Relaxed crystal structures

Fe2Al9 (P21/c), relaxed in r2SCAN:
{"group": "P2_1/c", "cell": {"a": 6.089, "b": 6.326, "c": 8.601, "beta": 95.09}, "sites": [["Fe", "4e", 0.263, 0.1173, 0.834], ["Al", "2a", 0, 0, 0], ["Al", "4e", 0.0755, 0.6928, 0.2247], ["Al", "4e", 0.2213, 0.1195, 0.5454], ["Al", "4e", 0.3906, 0.6875, 0.4942], ["Al", "4e", 0.4179, 0.0472, 0.2703]]}

Fe7Al (Im-3m), relaxed in r2SCAN:
{"group": "Im-3m", "cell": {"a": 5.755}, "sites": [["Al", "2a", 0, 0, 0], ["Fe", "6b", 0, 0.5, 0.5], ["Fe", "8c", 0.25, 0.25, 0.25]]}

Fe8Al (R-3), relaxed in r2SCAN:
{"group": "R-3", "cell": {"a": 7.025, "c": 7.507}, "sites": [["Al", "3a", 0, 0, 0], ["Fe", "6c", 0, 0, 0.3348], ["Fe", "18f", 0.3406, 0.0024, 0.1149]]}

Fe5Al (Cmmm), relaxed in r2SCAN:
{"group": "Cmmm", "cell": {"a": 8.514, "b": 4.1, "c": 4.123}, "sites": [["Al", "2a", 0, 0, 0], ["Fe", "2c", 0.5, 0, 0.5], ["Fe", "4g", 0.3272, 0, 0], ["Fe", "4h", 0.1702, 0, 0.5]]}

Fe3Al (Pm-3n), relaxed in r2SCAN:
{"group": "Pm-3n", "cell": {"a": 4.616}, "sites": [["Al", "2a", 0, 0, 0], ["Fe", "6c", 0.25, 0, 0.5]]}

Fe7Al (C2/m), relaxed in r2SCAN:
{"group": "C2/m", "cell": {"a": 4.996, "b": 8.114, "c": 4.756, "beta": 99.97}, "sites": [["Al", "2a", 0, 0, 0], ["Fe", "2b", 0, 0.5, 0], ["Fe", "4i", 0.2504, 0, 0.5108], ["Fe", "8j", 0.8681, 0.2549, 0.2532]]}

Fe7Al (R-3m), relaxed in r2SCAN:
{"group": "R-3m", "cell": {"a": 8.145, "c": 10.004}, "sites": [["Al", "6c", 0, 0, 0.131], ["Fe", "6c", 0, 0, 0.3781], ["Fe", "18h", 0.8351, 0.1649, 0.2927], ["Fe", "18h", 0.1652, 0.8348, 0.4583]]}
